Relaxed surfaces of MnGe (P213)

Miller indices refer to the conventional cell with roughly a = 4.8 Å. A slab's termination, or an adsorbate's site, needn't be the most stable one. Unless it was free, the lattice is the bulk crystal's, which may come from another functional.

A (110) slab (16 Ge and 16 Mn atoms), relaxed in r2SCAN:
32
Lattice="4.8344 0 0 0 6.8299 0 0 0 27.7252" pbc="T T F"
Ge 2.98 5.992 7.033
Ge 1.759 3.828 7.601
Mn 0.544 6.03 7.919
Mn 4.155 3.527 8.501
Mn 2.006 1.55 8.702
Ge 4.436 1.091 9.314
Mn 2.926 5.847 9.601
Ge 0.467 5.049 10.237
Ge 2.826 3.369 10.597
Mn 0.48 2.605 11.243
Ge 1.963 0.637 11.291
Mn 4.313 6.824 11.985
Mn 1.887 5.12 12.276
Mn 2.974 2.477 12.952
Ge 4.385 4.483 12.979
Ge 0.484 1.692 13.642
Ge 2.901 6.821 14.084
Ge 1.967 4.03 14.747
Mn 0.557 6.036 14.774
Mn 4.304 3.393 15.449
Mn 1.896 1.689 15.741
Ge 4.381 1.046 16.435
Mn 2.897 5.909 16.482
Ge 0.408 5.144 17.129
Ge 2.884 3.464 17.488
Mn 0.509 2.667 18.125
Ge 2.019 0.593 18.411
Mn 4.423 0.133 19.024
Mn 1.738 4.986 19.224
Mn 2.961 2.483 19.807
Ge 4.177 4.686 20.125
Ge 0.562 2.521 20.692

A (100) slab (24 Ge and 24 Mn atoms), relaxed in r2SCAN with the first 16 atoms held:
48
Lattice="6.8299 0 0 -0.0062 6.9325 0 0 0 27.4657" pbc="T T F"
Mn 1.703 2.483 11.974
Mn 5.114 5.949 11.974
Ge 6.196 3.451 12.07
Ge 2.778 6.918 12.07
Ge 6.823 0.657 12.993
Ge 3.405 4.123 12.993
Mn 4.343 1.772 13.074
Mn 0.925 5.238 13.074
Mn 0 2.717 14.392
Mn 3.412 6.183 14.392
Ge 2.337 1.748 14.487
Ge 5.749 5.214 14.487
Ge 5.127 1.077 15.41
Ge 1.709 4.543 15.41
Mn 4.19 3.427 15.491
Mn 0.772 6.894 15.491
Ge 2.64 0.249 7.146
Ge 6.052 3.715 7.146
Mn 1.545 2.648 7.253
Mn 4.957 6.114 7.253
Ge 0.034 0.704 7.875
Ge 3.446 4.17 7.875
Mn 4.48 1.807 8.155
Mn 1.062 5.273 8.155
Ge 2.38 1.767 9.601
Mn 0.003 2.765 9.572
Ge 5.792 5.233 9.601
Mn 3.415 6.231 9.572
Mn 0.776 0.008 10.584
Ge 5.166 1.1 10.576
Mn 4.188 3.474 10.584
Ge 1.748 4.566 10.576
Mn 1.715 2.472 16.813
Mn 5.127 5.938 16.813
Ge 2.76 0.013 17
Ge 6.172 3.479 17
Ge 6.795 0.683 17.843
Ge 3.377 4.149 17.843
Mn 4.341 1.796 17.888
Mn 0.923 5.262 17.888
Mn 0.245 2.692 19.31
Mn 3.657 6.158 19.31
Ge 2.652 1.511 19.917
Ge 6.063 4.977 19.917
Mn 0.667 0.031 20.252
Mn 4.079 3.497 20.252
Ge 5.162 1.212 20.389
Ge 1.744 4.678 20.389

A (201) slab (40 Ge and 40 Mn atoms), relaxed in r2SCAN with the first 20 atoms held:
80
Lattice="9.7361 0 0 -0.1451 10.8615 0 0 0 23.6017" pbc="T T F"
Ge 1.965 4.789 9.968
Ge 6.833 4.789 9.968
Ge 4.396 3.843 11.469
Ge 9.264 3.843 11.469
Mn 0.502 9.373 11.51
Mn 5.37 9.373 11.51
Mn 4.368 1.273 11.609
Mn 9.236 1.273 11.609
Ge 0.396 6.689 11.723
Ge 5.264 6.689 11.723
Ge 2.834 8.457 11.875
Ge 7.702 8.457 11.875
Mn 1.86 2.999 11.979
Mn 6.728 2.999 11.979
Ge 2.038 0.434 12.133
Ge 6.906 0.434 12.133
Mn 2.934 5.766 12.075
Mn 7.802 5.766 12.075
Ge 4.323 10.35 13.634
Ge 9.191 10.35 13.634
Ge 4.191 1.705 6.99
Ge 9.059 1.705 6.99
Ge 0.55 3.901 7.084
Ge 5.418 3.901 7.084
Mn 0.744 6.647 7.233
Mn 5.612 6.647 7.233
Ge 3.158 6.648 7.28
Ge 8.026 6.648 7.28
Mn 4.103 10.036 7.387
Mn 8.971 10.036 7.387
Mn 1.749 0.971 7.609
Mn 6.617 0.971 7.609
Ge 1.722 9.096 7.571
Ge 6.59 9.096 7.571
Mn 2.955 3.919 7.711
Mn 7.823 3.919 7.711
Ge 4.38 8.153 9.218
Ge 9.249 8.153 9.218
Mn 0.532 2.833 9.4
Mn 5.4 2.833 9.4
Mn 4.329 5.596 9.483
Mn 9.197 5.596 9.483
Ge 0.426 0.208 9.564
Ge 5.294 0.208 9.564
Ge 2.935 1.96 9.64
Ge 7.803 1.96 9.64
Mn 1.869 7.328 9.756
Mn 6.737 7.328 9.756
Mn 2.77 10.061 9.86
Mn 7.638 10.061 9.86
Mn 0.558 5.082 13.731
Mn 5.426 5.082 13.731
Mn 4.366 7.782 13.758
Mn 9.234 7.782 13.758
Ge 0.531 2.352 13.939
Ge 5.399 2.352 13.939
Ge 2.901 4.063 14.028
Ge 7.769 4.063 14.028
Mn 3.008 1.413 14.219
Mn 7.876 1.413 14.219
Mn 1.817 9.621 14.197
Mn 6.685 9.621 14.197
Ge 1.973 7.098 14.464
Ge 6.841 7.098 14.464
Mn 0.479 0.592 15.846
Mn 5.347 0.592 15.846
Mn 4.329 3.44 15.982
Mn 9.197 3.44 15.982
Ge 4.404 6.064 15.984
Ge 9.272 6.064 15.984
Mn 1.943 5.135 16.237
Mn 6.811 5.135 16.237
Mn 3.436 8.357 16.279
Mn 8.305 8.357 16.279
Ge 2.867 0.102 16.493
Ge 7.735 0.102 16.493
Ge 1.961 2.562 16.576
Ge 6.829 2.562 16.576
Ge 1.003 8.878 16.607
Ge 5.872 8.878 16.607

A (210) slab (40 Ge and 40 Mn atoms), relaxed in r2SCAN with the first 32 atoms held:
80
Lattice="9.7274 0 0 0.1452 10.8693 0 0 0 25.5292" pbc="T T F"
Mn 4.382 8.319 10.833
Mn 9.245 8.319 10.833
Mn 2.964 5.602 10.954
Mn 7.827 5.602 10.954
Ge 4.364 1.911 11.226
Ge 9.228 1.911 11.226
Ge 2.958 10.213 11.47
Ge 7.822 10.213 11.47
Ge 0.463 5.999 11.894
Ge 5.327 5.999 11.894
Ge 1.942 3.385 12.162
Ge 6.806 3.385 12.162
Mn 0.591 10.532 12.433
Mn 5.455 10.532 12.433
Mn 1.936 7.911 12.506
Mn 6.8 7.911 12.506
Mn 4.309 3.96 12.998
Mn 9.173 3.96 12.998
Mn 2.891 1.243 13.119
Mn 7.755 1.243 13.119
Ge 4.437 8.421 13.391
Ge 9.3 8.421 13.391
Ge 2.885 5.854 13.635
Ge 7.749 5.854 13.635
Ge 0.391 1.64 14.059
Ge 5.254 1.64 14.059
Ge 2.015 9.895 14.327
Ge 6.878 9.895 14.327
Mn 0.518 6.172 14.598
Mn 5.382 6.172 14.598
Mn 1.864 3.552 14.671
Mn 6.728 3.552 14.671
Ge 3.021 7.942 7.36
Ge 7.884 7.942 7.36
Ge 1.81 1.559 7.817
Ge 6.673 1.559 7.817
Mn 0.588 8.393 8.072
Mn 5.452 8.393 8.072
Mn 1.893 5.822 8.311
Mn 6.757 5.822 8.311
Mn 4.271 1.677 8.659
Mn 9.135 1.677 8.659
Mn 2.966 10.106 8.748
Mn 7.829 10.106 8.748
Ge 4.369 6.155 8.825
Ge 9.232 6.155 8.825
Ge 2.866 3.663 9.047
Ge 7.73 3.663 9.047
Ge 0.507 10.4 9.627
Ge 5.37 10.4 9.627
Ge 1.995 7.745 10.014
Ge 6.859 7.745 10.014
Mn 0.51 4.024 10.132
Mn 5.374 4.024 10.132
Mn 1.878 1.429 10.4
Mn 6.742 1.429 10.4
Mn 4.385 10.458 15.071
Mn 9.248 10.458 15.071
Mn 2.952 7.765 15.376
Mn 7.816 7.765 15.376
Ge 4.313 4.082 15.536
Ge 9.177 4.082 15.536
Ge 2.772 1.38 16.007
Ge 7.635 1.38 16.007
Ge 0.466 8.079 16.433
Ge 5.329 8.079 16.433
Mn 0.366 1.708 16.733
Mn 5.229 1.708 16.733
Ge 1.792 5.655 16.763
Ge 6.655 5.655 16.763
Mn 1.898 10.042 16.847
Mn 6.762 10.042 16.847
Mn 4.194 5.98 17.31
Mn 9.057 5.98 17.31
Mn 2.847 3.397 17.455
Mn 7.711 3.397 17.455
Ge 4.35 10.176 17.638
Ge 9.214 10.176 17.638
Ge 0.432 3.813 18.195
Ge 5.296 3.813 18.195
